Relaxed structures: Pnma Sb2S3(101) on Pm-3m K3AuO(110)

2 cells of Sb2S3(101) on 3 of K3AuO(110), with [010] along [1-10]; the film is strained by −2.9% and −4.5% in the plane and +3.3% along its normal. The learned potential PET-MAD placed the film on the substrate, for up to three pairs of terminations. DFT then relaxed up to 6 Å on each side of the interface, with the rest of the substrate held and the rest of the film rigid, and the same atoms of each slab alone.

The interface (18 Au, 54 K, 18 O, 72 S and 48 Sb atoms), relaxed in r2SCAN+rVV10:
210
Lattice="0 7.3334 0 -15.5564 0 0 0 0 64" pbc="T T F"
K -12.969 2.063 7.747
K -7.783 2.063 7.747
K -2.598 2.063 7.747
O -12.966 0.08 9.14
O -7.781 0.08 9.14
O -2.595 0.08 9.14
K -15.554 6.961 9.111
K -10.369 6.961 9.111
K -5.183 6.961 9.111
Au -10.375 3.418 9.385
Au -5.19 3.418 9.385
Au -0.004 3.418 9.385
K -12.967 5.343 10.801
K -7.781 5.343 10.801
K -2.596 5.343 10.801
K -12.964 1.646 11.19
K -7.779 1.646 11.19
K -2.593 1.646 11.19
Au -10.371 0 12.816
Au -5.186 0 12.816
Au 0 0 12.816
O -12.964 3.667 12.816
K -10.371 3.667 12.816
O -7.778 3.667 12.816
K -5.186 3.667 12.816
O -2.593 3.667 12.816
K 0 3.667 12.816
K -12.964 1.833 14.65
K -7.778 1.833 14.65
K -2.593 1.833 14.65
K -12.964 5.5 14.65
K -7.778 5.5 14.65
K -2.593 5.5 14.65
O -12.964 0 16.483
K -10.371 0 16.483
O -7.778 0 16.483
K -5.186 0 16.483
O -2.593 0 16.483
K 0 0 16.483
Au -10.371 3.667 16.483
Au -5.186 3.667 16.483
Au 0 3.667 16.483
K -12.964 1.833 18.317
K -7.778 1.833 18.317
K -2.593 1.833 18.317
K -12.964 5.5 18.317
K -7.778 5.5 18.317
K -2.593 5.5 18.317
Au -10.371 0 20.15
Au -5.186 0 20.15
Au 0 0 20.15
O -12.964 3.667 20.15
K -10.371 3.667 20.15
O -7.778 3.667 20.15
K -5.186 3.667 20.15
O -2.593 3.667 20.15
K 0 3.667 20.15
K -12.964 1.833 21.983
K -7.778 1.833 21.983
K -2.593 1.833 21.983
K -12.964 5.5 21.983
K -7.778 5.5 21.983
K -2.593 5.5 21.983
Au -0.002 3.62 23.637
Au -10.396 3.616 23.739
Au -5.189 3.623 23.703
O -7.797 0.02 23.801
O -2.592 0.005 23.784
K -0.007 0.036 23.788
O -12.979 7.332 23.814
K -10.392 0.017 23.88
K -5.187 0.021 23.85
K -13.067 5.282 25.484
K -7.761 5.33 25.463
K -2.543 5.312 25.472
K -13.059 1.684 25.875
K -7.76 1.673 25.911
K -2.583 1.657 25.88
Au -0.031 7.085 27.14
Au -5.183 7.073 27.175
Au -10.467 7.064 27.26
O -2.498 3.726 27.411
O -7.849 3.79 27.437
O -13.039 3.722 27.5
K -10.434 3.298 27.753
K -5.153 3.378 27.795
K -0.026 3.088 28.174
K -13.162 5.753 28.899
K -7.836 5.774 28.945
K -2.497 5.692 28.955
S -5.199 1.681 30.57
S -5.194 5.356 30.575
S -2.249 3.554 31.732
S -14.361 3.607 31.784
S -14.336 7.225 31.778
S -2.247 7.23 31.766
Sb -4.701 3.503 32.207
Sb -4.702 7.213 32.218
Sb -12.733 1.755 32.259
Sb -12.699 5.405 32.402
S -10.488 3.578 33.489
Sb -1.366 5.38 33.466
S -10.496 7.24 33.481
Sb -1.304 1.729 33.577
Sb -8.464 1.743 34.076
Sb -8.513 5.407 34.064
S -3.603 1.72 34.445
S -3.611 5.382 34.458
S -13.269 1.746 34.704
S -13.298 5.407 34.798
S -6.823 3.576 34.997
S -6.822 7.238 34.999
S -0.841 3.553 35.56
S -0.837 7.226 35.555
Sb -11.574 7.256 35.75
Sb -11.567 3.567 35.761
S -9.569 1.739 36.306
S -9.594 5.41 36.313
Sb -3.129 3.556 36.519
Sb -3.126 7.22 36.507
Sb -7.241 3.564 37.504
Sb -7.241 7.231 37.504
S -5.535 1.735 37.703
S -5.535 5.402 37.703
Sb -15.414 1.73 37.991
Sb -15.414 5.397 37.991
S -2.358 1.724 38.284
S -2.358 5.39 38.284
S -12.399 1.723 38.614
S -12.399 5.389 38.614
S -15.38 3.563 39.728
S -15.38 7.23 39.728
S -9.854 3.558 40.056
S -9.854 7.225 40.056
Sb -12.355 3.555 40.352
Sb -12.355 7.222 40.352
S -6.669 3.546 40.644
S -6.669 7.213 40.644
Sb -4.964 1.717 40.843
Sb -4.964 5.384 40.843
Sb -9.128 1.747 41.843
Sb -9.128 5.414 41.843
S -2.835 3.563 41.935
S -2.835 7.23 41.935
Sb -0.78 1.73 42.406
Sb -0.78 5.397 42.406
S -11.447 1.723 42.681
S -11.447 5.39 42.681
S -5.485 1.717 43.348
S -14.651 3.564 43.278
S -5.485 5.383 43.348
S -14.651 7.231 43.278
S -8.699 3.559 43.932
S -8.699 7.226 43.932
Sb -3.801 3.548 44.226
Sb -3.801 7.214 44.226
S -1.747 1.714 44.693
S -1.747 5.381 44.693
Sb -11.017 3.535 44.777
Sb -11.017 7.202 44.777
Sb -15.172 3.564 45.783
Sb -15.172 7.231 45.783
S -13.466 1.735 45.982
S -13.466 5.402 45.982
Sb -7.789 1.73 46.269
Sb -7.789 5.397 46.269
S -10.289 1.724 46.562
S -10.289 5.39 46.562
S -4.774 1.723 46.893
S -4.774 5.389 46.893
S -7.755 3.563 48.007
S -7.755 7.23 48.007
S -2.229 3.558 48.335
S -2.229 7.225 48.335
Sb -4.73 3.555 48.63
Sb -4.73 7.222 48.63
S -14.6 3.546 48.922
S -14.6 7.213 48.922
Sb -12.896 1.717 49.121
Sb -12.896 5.384 49.121
Sb -1.496 1.721 50.13
Sb -1.496 5.388 50.13
S -10.672 3.547 50.284
S -10.672 7.214 50.284
Sb -8.646 1.719 50.832
Sb -8.646 5.386 50.832
S -3.818 1.723 50.958
S -3.818 5.39 50.958
S -13.393 1.715 51.603
S -13.393 5.381 51.603
S -6.947 3.546 51.762
S -6.947 7.213 51.762
S -1.035 3.555 52.137
S -1.035 7.221 52.137
Sb -11.735 3.548 52.504
Sb -11.735 7.215 52.504
S -9.711 1.712 53.053
Sb -3.289 3.561 53.078
S -9.711 5.379 53.053
Sb -3.289 7.227 53.078
Sb -7.452 3.55 54.215
Sb -7.452 7.217 54.215
Sb -15.552 1.723 54.634
Sb -15.552 5.39 54.634
S -5.835 1.717 54.689
S -5.835 5.383 54.689
S -2.487 1.724 54.829
S -2.487 5.39 54.829
S -15.27 3.556 56.276
S -15.27 7.223 56.276

The strained slab of Pnma Sb2S3(101) alone (72 S and 48 Sb atoms), relaxed in r2SCAN+rVV10:
120
Lattice="0 7.3334 0 -15.5564 0 0 0 0 40.32" pbc="T T F"
S -4.95 1.729 7.183
S -4.95 5.396 7.183
S -2.171 3.562 8.618
S -2.171 7.23 8.618
S -14.364 3.566 8.741
S -14.364 7.233 8.743
Sb -4.662 3.562 8.819
Sb -4.662 7.229 8.819
Sb -12.755 1.733 9.205
Sb -12.754 5.399 9.206
Sb -1.351 1.73 10.36
S -10.453 3.567 10.407
Sb -1.351 5.397 10.359
S -10.454 7.234 10.407
Sb -8.429 1.734 10.96
Sb -8.429 5.401 10.958
S -3.597 1.729 11.315
S -3.597 5.395 11.315
S -13.237 1.733 11.657
S -13.236 5.401 11.658
S -6.774 3.568 11.875
S -6.773 7.234 11.875
S -0.819 3.563 12.475
S -0.818 7.229 12.475
Sb -11.536 3.568 12.613
Sb -11.535 7.235 12.614
S -9.508 1.735 13.169
S -9.508 5.4 13.167
Sb -3.125 3.56 13.334
Sb -3.124 7.227 13.333
Sb -7.263 3.568 14.356
Sb -7.263 7.235 14.356
S -5.556 1.739 14.555
S -5.556 5.405 14.555
Sb -15.436 1.734 14.842
Sb -15.436 5.4 14.842
S -2.38 1.727 15.135
S -2.38 5.394 15.135
S -12.421 1.726 15.466
S -12.421 5.393 15.466
S -15.402 3.567 16.58
S -15.402 7.234 16.58
S -9.876 3.561 16.908
S -9.876 7.228 16.908
Sb -12.377 3.558 17.203
Sb -12.377 7.225 17.203
S -6.691 3.55 17.495
S -6.691 7.217 17.495
Sb -4.986 1.721 17.694
Sb -4.986 5.387 17.694
Sb -9.15 1.751 18.695
Sb -9.15 5.417 18.695
S -2.857 3.567 18.786
S -2.857 7.233 18.786
Sb -0.802 1.733 19.257
Sb -0.802 5.4 19.257
S -11.469 1.727 19.533
S -11.469 5.393 19.533
S -14.673 3.567 20.129
S -14.673 7.234 20.129
S -5.507 1.72 20.2
S -5.507 5.387 20.2
S -8.721 3.563 20.784
S -8.721 7.23 20.784
Sb -3.823 3.551 21.077
Sb -3.823 7.218 21.077
S -1.769 1.717 21.544
S -1.769 5.384 21.544
Sb -11.038 3.539 21.628
Sb -11.038 7.206 21.628
Sb -15.194 3.568 22.634
Sb -15.194 7.235 22.634
S -13.488 1.739 22.833
S -13.488 5.405 22.833
Sb -7.81 1.734 23.12
Sb -7.81 5.4 23.12
S -10.311 1.727 23.414
S -10.311 5.394 23.414
S -4.795 1.726 23.744
S -4.795 5.393 23.744
S -7.777 3.567 24.858
S -7.777 7.234 24.858
S -2.251 3.561 25.186
S -2.251 7.228 25.186
Sb -4.752 3.558 25.481
Sb -4.752 7.225 25.481
S -14.622 3.55 25.773
S -14.622 7.217 25.773
Sb -12.917 1.721 25.972
Sb -12.917 5.387 25.972
Sb -1.518 1.725 26.982
Sb -1.518 5.391 26.982
S -10.694 3.551 27.135
S -10.694 7.218 27.135
Sb -8.668 1.722 27.683
Sb -8.668 5.389 27.683
S -3.84 1.726 27.809
S -3.84 5.393 27.809
S -13.415 1.718 28.455
S -13.415 5.385 28.455
S -6.968 3.55 28.613
S -6.968 7.217 28.613
S -1.057 3.558 28.988
S -1.057 7.225 28.988
Sb -11.757 3.551 29.355
Sb -11.757 7.218 29.355
S -9.733 1.716 29.904
Sb -3.311 3.564 29.929
S -9.733 5.382 29.904
Sb -3.311 7.231 29.929
Sb -7.473 3.554 31.066
Sb -7.473 7.221 31.066
S -5.857 1.72 31.54
Sb -0.017 1.727 31.485
S -5.857 5.387 31.54
Sb -0.017 5.394 31.485
S -2.509 1.727 31.68
S -2.509 5.394 31.68
S -15.292 3.56 33.127
S -15.292 7.226 33.127
